Relaxed structures: HfZrCuSi4

The outermost plane of Cu on both faces of a (001) film of HfZrCuSi4 was replaced by Zn, Ag or Au. The film has 28 atoms in its cell. They relaxed, at the in-plane lattice that an earlier step gave it.

A (001) film of HfZrCuSi4, about 7 Å thick (on the ordered crystal's own axes), relaxed in PBEsol:
28
Lattice="16.2358 -0.0001 0 -0.4127 3.6376 0 0 0 18.4812" pbc="T T F"
Si 6.939 0.787 6.385
Si 15.391 1.746 6.424
Hf 1.344 0.153 6.541
Si 3.199 2.205 6.526
Zr 10.378 1.178 6.649
Cu 8.01 2.751 6.623
Si 12.189 3.225 6.73
Zr 5.432 2.459 8.083
Si 3.509 0.398 8.171
Si 0.578 1.908 8.34
Hf 14.386 3.474 8.303
Cu 8.105 0.92 8.412
Si 12.445 1.412 8.387
Si 9.514 2.922 8.465
Si 6.309 0.716 10.017
Si 15.245 1.73 10.141
Si 3.378 2.225 10.094
Cu 7.718 2.718 10.069
Hf 1.437 0.163 10.178
Si 12.314 3.239 10.31
Zr 10.391 1.179 10.399
Si 3.635 0.412 11.751
Zr 5.445 2.46 11.832
Cu 7.813 0.886 11.858
Hf 14.479 3.485 11.94
Si 12.625 1.432 11.955
Si 0.432 1.891 12.057
Si 8.884 2.85 12.096

A (001) film of HfZrCuSi4, about 7 Å thick (on the ordered crystal's own axes), with Zn for the outermost Cu, relaxed in PBEsol:
28
Lattice="16.2358 -0.0001 0 -0.4127 3.6376 0 0 0 18.7122" pbc="T T F"
Zn 8.036 2.754 6.317
Si 6.767 0.768 6.505
Si 15.443 1.752 6.529
Hf 1.398 0.159 6.688
Zr 10.371 1.177 6.719
Si 3.251 2.211 6.692
Si 12.196 3.226 6.799
Si 3.554 0.403 8.34
Zr 5.485 2.465 8.262
Hf 14.387 3.475 8.391
Cu 8.064 0.915 8.486
Si 12.429 1.41 8.451
Si 0.595 1.91 8.471
Si 9.388 2.907 8.514
Si 6.435 0.73 10.199
Si 15.228 1.728 10.241
Cu 7.759 2.723 10.226
Hf 1.436 0.163 10.321
Si 3.394 2.227 10.261
Si 12.27 3.234 10.372
Zr 10.338 1.173 10.45
Si 3.628 0.412 11.913
Si 12.572 1.426 12.02
Zr 5.452 2.461 11.994
Hf 14.425 3.479 12.025
Si 0.38 1.885 12.183
Si 9.057 2.87 12.207
Zn 7.788 0.884 12.396

A (001) film of HfZrCuSi4, about 7 Å thick (on the ordered crystal's own axes), with Ag for the outermost Cu, relaxed in PBEsol:
28
Lattice="16.2358 -0.0001 0 -0.4127 3.6376 0 0 0 18.7122" pbc="T T F"
Ag 7.415 2.684 6.321
Zr 10.387 1.179 6.513
Si 15.724 1.784 6.476
Si 12.251 3.232 6.529
Si 5.787 0.657 6.65
Hf 1.664 0.189 6.808
Si 3.589 2.249 6.887
Si 9.176 2.883 8.137
Si 12.489 1.417 8.155
Hf 14.462 3.483 8.224
Cu 7.83 0.888 8.376
Si 0.673 1.919 8.552
Si 3.615 0.41 8.676
Zr 5.487 2.465 8.815
Zr 10.336 1.173 9.897
Si 12.208 3.227 10.037
Si 15.15 1.719 10.16
Cu 7.993 2.749 10.336
Hf 1.361 0.154 10.488
Si 6.647 0.754 10.575
Si 3.335 2.221 10.558
Si 12.234 1.388 11.825
Hf 14.159 3.449 11.904
Si 10.036 2.981 12.062
Si 3.572 0.405 12.183
Si 0.099 1.853 12.236
Zr 5.436 2.459 12.199
Ag 8.408 0.954 12.391

A (001) film of HfZrCuSi4, about 7 Å thick (on the ordered crystal's own axes), with Au for the outermost Cu, relaxed in PBEsol:
28
Lattice="16.2358 -0.0001 0 -0.4127 3.6376 0 0 0 18.7122" pbc="T T F"
Si 6.315 0.716 6.435
Au 7.751 2.722 6.406
Si 15.554 1.765 6.502
Zr 10.378 1.178 6.625
Hf 1.496 0.17 6.725
Si 12.235 3.23 6.689
Si 3.362 2.224 6.764
Si 12.469 1.415 8.326
Hf 14.419 3.478 8.326
Cu 7.967 0.904 8.447
Si 9.381 2.907 8.37
Si 3.566 0.405 8.465
Si 0.632 1.914 8.501
Zr 5.461 2.462 8.502
Zr 10.362 1.176 10.21
Si 15.191 1.724 10.211
Si 12.257 3.233 10.248
Si 6.442 0.731 10.342
Cu 7.856 2.734 10.265
Hf 1.405 0.159 10.386
Si 3.355 2.223 10.386
Si 12.462 1.414 11.948
Si 3.588 0.407 12.024
Hf 14.327 3.468 11.988
Zr 5.445 2.46 12.087
Si 0.269 1.873 12.21
Au 8.073 0.916 12.306
Si 9.508 2.921 12.277
